Relaxed structures: Pnma CaSc2O4(001) on I4/mmm Ca4As2O(001)

2 cells of CaSc2O4(001) on 3 of Ca4As2O(001), with [010] along [1-10]; the film is strained by +2.0% and +2.0% in the plane and −1.1% along its normal. The learned potential PET-MAD placed the film on the substrate, for up to three pairs of terminations. DFT then relaxed up to 6 Å on each side of the interface, with the rest of the substrate held and the rest of the film rigid, and the same atoms of each slab alone.

The interface (18 As, 52 Ca, 73 O and 32 Sc atoms), relaxed in r2SCAN+rVV10:
175
Lattice="4.5304 4.5304 0 -9.0607 4.5304 0 0 0 57.6" pbc="T T F"
Ca 0.001 0.004 7.237
Ca -4.529 4.535 7.237
Ca 0.001 4.534 7.237
As -2.268 2.263 7.643
As 2.263 2.263 7.643
As -2.268 6.793 7.643
O -4.531 4.529 9.708
O -0.001 4.529 9.708
O 4.53 4.529 9.708
Ca -0.003 2.265 9.757
Ca -6.798 4.53 9.754
Ca -2.268 4.53 9.754
Ca 2.263 4.53 9.754
Ca -4.533 6.795 9.757
Ca -0.003 6.795 9.757
As -2.265 2.265 11.855
As 2.265 2.265 11.855
As -2.265 6.795 11.855
Ca 0 0 12.384
Ca -4.53 4.53 12.384
Ca 0 4.53 12.384
Ca -2.265 2.265 14.8
Ca 2.265 2.265 14.8
Ca -2.265 6.795 14.8
As 0 0 15.329
As -4.53 4.53 15.329
As 0 4.53 15.329
Ca -4.53 2.265 17.432
O -2.265 2.265 17.432
Ca 0 2.265 17.432
O 2.265 2.265 17.432
Ca -6.795 4.53 17.432
Ca -2.265 4.53 17.432
Ca 2.265 4.53 17.432
Ca -4.53 6.795 17.432
O -2.265 6.795 17.432
As 0 0 19.534
As -4.53 4.53 19.534
As 0 4.53 19.534
Ca -2.265 2.265 20.064
Ca 2.265 2.265 20.064
Ca -2.265 6.795 20.064
Ca 0 0 22.479
Ca -4.53 4.53 22.479
Ca 0 4.53 22.479
As -2.265 2.265 23.008
As 2.265 2.265 23.008
As -2.265 6.795 23.008
O -0.021 4.55 25.012
Ca -4.517 2.264 25.062
Ca -0.009 2.288 25.15
Ca -6.795 4.529 25.101
Ca -2.266 4.515 25.063
Ca 2.24 4.537 25.149
Ca -4.53 6.793 25.1
O -4.527 9.056 25.137
O -4.539 4.537 25.151
As -2.193 2.19 27.107
As -2.353 6.881 27.186
As 2.195 2.332 27.514
Ca -4.477 9.002 27.614
Ca -4.434 4.431 27.712
Ca -0.307 4.833 27.787
O -1.573 4.002 29.634
O 0.52 6.092 29.634
O -4.721 4.712 30.027
O -4.404 8.926 30.129
Ca -0.029 2.323 30.163
Ca 2.199 4.549 30.164
Sc -6.754 4.473 30.516
Sc -4.483 6.745 30.516
Sc -3.219 3.209 30.622
O -2.5 7.02 30.704
Sc -1.047 5.568 30.761
O -6.69 6.68 30.889
O -1.839 1.829 31.565
O 0.398 4.123 31.665
O -4.628 2.461 32.199
O -2.471 4.618 32.199
O -6.865 4.551 32.555
O -4.56 6.855 32.555
Sc -1.077 3.334 33.047
Sc 1.186 5.598 33.047
Sc -6.68 6.67 32.972
Sc -4.381 8.902 33.132
Ca -2.199 6.72 33.325
Ca -4.439 4.429 33.458
O 0.364 1.866 33.708
O 2.655 4.157 33.708
O -2.537 2.527 34.234
O -0.293 4.813 34.218
O -6.011 6.001 34.899
O -3.745 8.266 34.899
O -5.322 3.038 35.393
O -3.057 5.303 35.393
Ca -1.051 1.049 35.605
Ca 1.214 3.314 35.605
Sc -3.259 3.235 36.035
Sc -0.994 5.5 36.035
Sc -6.77 4.496 36.092
Sc -4.504 6.761 36.092
O -1.109 3.367 36.441
O 1.156 5.632 36.441
O 0.922 1.324 36.996
O 3.187 3.589 36.996
O -5.349 5.342 37.552
O -3.084 7.607 37.552
O -3.321 3.297 38.111
O -1.056 5.562 38.111
Sc -1.17 3.429 38.515
Sc 1.095 5.695 38.515
Sc -6.72 6.698 38.456
Sc -4.455 8.963 38.456
Ca -5.642 3.353 38.942
Ca -3.377 5.618 38.942
O -1.372 1.361 39.155
O 0.893 3.626 39.155
O -7.479 5.195 39.648
O -5.213 7.46 39.648
O -1.816 4.062 40.392
O 0.449 6.327 40.392
O -4.77 4.76 40.886
O -2.505 7.025 40.886
Ca 0.019 2.221 41.099
Ca 2.284 4.486 41.099
Sc -6.833 4.561 41.525
Sc -4.568 6.826 41.525
Sc -3.322 3.301 41.584
Sc -1.057 5.566 41.584
O -6.719 6.695 41.93
O -4.454 8.961 41.93
O -1.954 1.944 42.486
O 0.311 4.21 42.486
O -4.741 2.456 43.046
O -2.476 4.721 43.046
O -6.772 4.5 43.599
O -4.507 6.765 43.599
Sc -1.107 3.365 43.948
Sc 1.158 5.63 43.948
Sc -6.658 6.631 44.004
Sc -4.393 8.896 44.004
Ca -4.45 4.448 44.434
Ca -2.185 6.713 44.434
O 0.341 1.906 44.646
O 2.606 4.171 44.646
O -2.611 2.601 45.142
O -0.345 4.866 45.142
O -5.962 5.956 45.8
O -3.697 8.221 45.8
O -5.264 2.991 46.369
O -2.999 5.256 46.369
Ca -0.994 0.991 46.65
Ca 1.271 3.256 46.65
Sc -3.247 3.239 47.006
Sc -6.772 4.499 46.995
Sc -0.982 5.504 47.006
Sc -4.507 6.764 46.995
O -1.107 3.364 47.412
O 1.159 5.629 47.412
O 0.991 1.271 47.879
O 3.256 3.537 47.879
O -5.239 5.233 48.36
O -2.974 7.498 48.36
O -3.262 3.255 49.318
O -0.997 5.52 49.318
Sc -0.99 3.249 49.382
Sc 1.275 5.514 49.382
Sc -6.603 6.596 49.512
Sc -4.338 8.861 49.512
Ca -5.666 3.394 49.652
Ca -3.401 5.659 49.652
O -1.303 1.296 49.754
O 0.963 3.561 49.754
O -7.17 4.899 50.41
O -4.905 7.164 50.41

The strained slab of Pnma CaSc2O4(001) alone (16 Ca, 64 O and 32 Sc atoms), relaxed in r2SCAN+rVV10:
112
Lattice="4.5304 4.5304 0 -9.0607 4.5304 0 0 0 34.56" pbc="T T F"
O -1.556 3.802 6.887
O 0.71 6.067 6.887
O -4.752 4.733 7.535
O -2.486 6.998 7.537
Ca -0.058 2.304 7.646
Ca 2.207 4.57 7.646
Sc -3.258 3.239 7.793
Sc -0.993 5.504 7.792
Sc -6.707 4.423 7.914
Sc -4.442 6.688 7.914
O -6.704 6.685 7.997
O -4.439 8.95 7.996
O -1.896 1.877 8.932
O 0.369 4.142 8.932
O -4.719 2.436 9.409
O -2.454 4.7 9.409
O -6.808 4.523 9.889
O -4.543 6.788 9.889
Sc -1.154 3.399 10.303
Sc 1.112 5.664 10.303
Sc -6.683 6.663 10.296
Sc -4.417 8.928 10.296
Ca -4.438 4.42 10.656
Ca -2.172 6.684 10.654
O 0.352 1.894 10.915
O 2.617 4.159 10.915
O -2.611 2.591 11.49
O -0.347 4.857 11.489
O -6.055 6.035 12.158
O -3.79 8.3 12.158
O -5.367 3.072 12.653
O -3.102 5.337 12.653
Ca -1.096 1.083 12.864
Ca 1.169 3.348 12.864
Sc -3.304 3.269 13.294
Sc -1.039 5.534 13.294
Sc -6.814 4.53 13.351
Sc -4.549 6.795 13.351
O -1.154 3.401 13.7
O 1.111 5.666 13.7
O 0.877 1.358 14.255
O 3.143 3.623 14.255
O -5.394 5.376 14.811
O -3.129 7.641 14.811
O -3.366 3.331 15.37
O -1.101 5.596 15.37
Sc -6.765 6.732 15.716
Sc -4.5 8.997 15.716
Sc -1.215 3.463 15.774
Sc 1.05 5.729 15.774
Ca -5.687 3.387 16.201
Ca -3.422 5.652 16.201
O -1.417 1.395 16.414
O 0.849 3.66 16.414
O -7.523 5.229 16.907
O -5.258 7.494 16.907
O -1.861 4.096 17.651
O 0.404 6.361 17.651
O -4.815 4.793 18.145
O -2.55 7.059 18.145
Ca -0.026 2.255 18.359
Ca 2.24 4.52 18.359
Sc -3.367 3.335 18.843
Sc -6.878 4.595 18.784
Sc -1.102 5.6 18.843
Sc -4.613 6.86 18.784
O -6.764 6.729 19.189
O -4.499 8.995 19.189
O -1.999 1.978 19.745
O 0.266 4.244 19.745
O -4.786 2.49 20.305
O -2.521 4.755 20.305
O -6.817 4.534 20.858
O -4.552 6.799 20.858
Sc -1.152 3.399 21.207
Sc 1.114 5.664 21.207
Sc -6.703 6.665 21.263
Sc -4.438 8.93 21.263
Ca -4.495 4.482 21.694
Ca -2.23 6.747 21.694
O 0.296 1.94 21.905
O 2.561 4.205 21.905
O -2.655 2.635 22.401
O -0.39 4.9 22.401
O -6.007 5.99 23.06
O -3.742 8.255 23.06
O -5.309 3.025 23.628
O -3.044 5.29 23.628
Ca -1.039 1.025 23.91
Ca 1.226 3.29 23.91
Sc -3.292 3.272 24.266
Sc -6.816 4.533 24.254
Sc -1.027 5.538 24.266
Sc -4.551 6.798 24.254
O -1.151 3.397 24.671
O 1.114 5.663 24.671
O 0.946 1.305 25.138
O 3.211 3.571 25.138
O -5.284 5.267 25.62
O -3.019 7.532 25.62
O -3.307 3.289 26.577
Sc -1.035 3.283 26.641
Sc 1.23 5.548 26.641
O -1.042 5.554 26.577
Sc -6.648 6.63 26.771
Sc -4.383 8.896 26.771
Ca -5.711 3.428 26.911
Ca -3.446 5.693 26.911
O -1.347 1.33 27.013
O 0.918 3.595 27.013
O -7.215 4.933 27.669
O -4.95 7.198 27.669
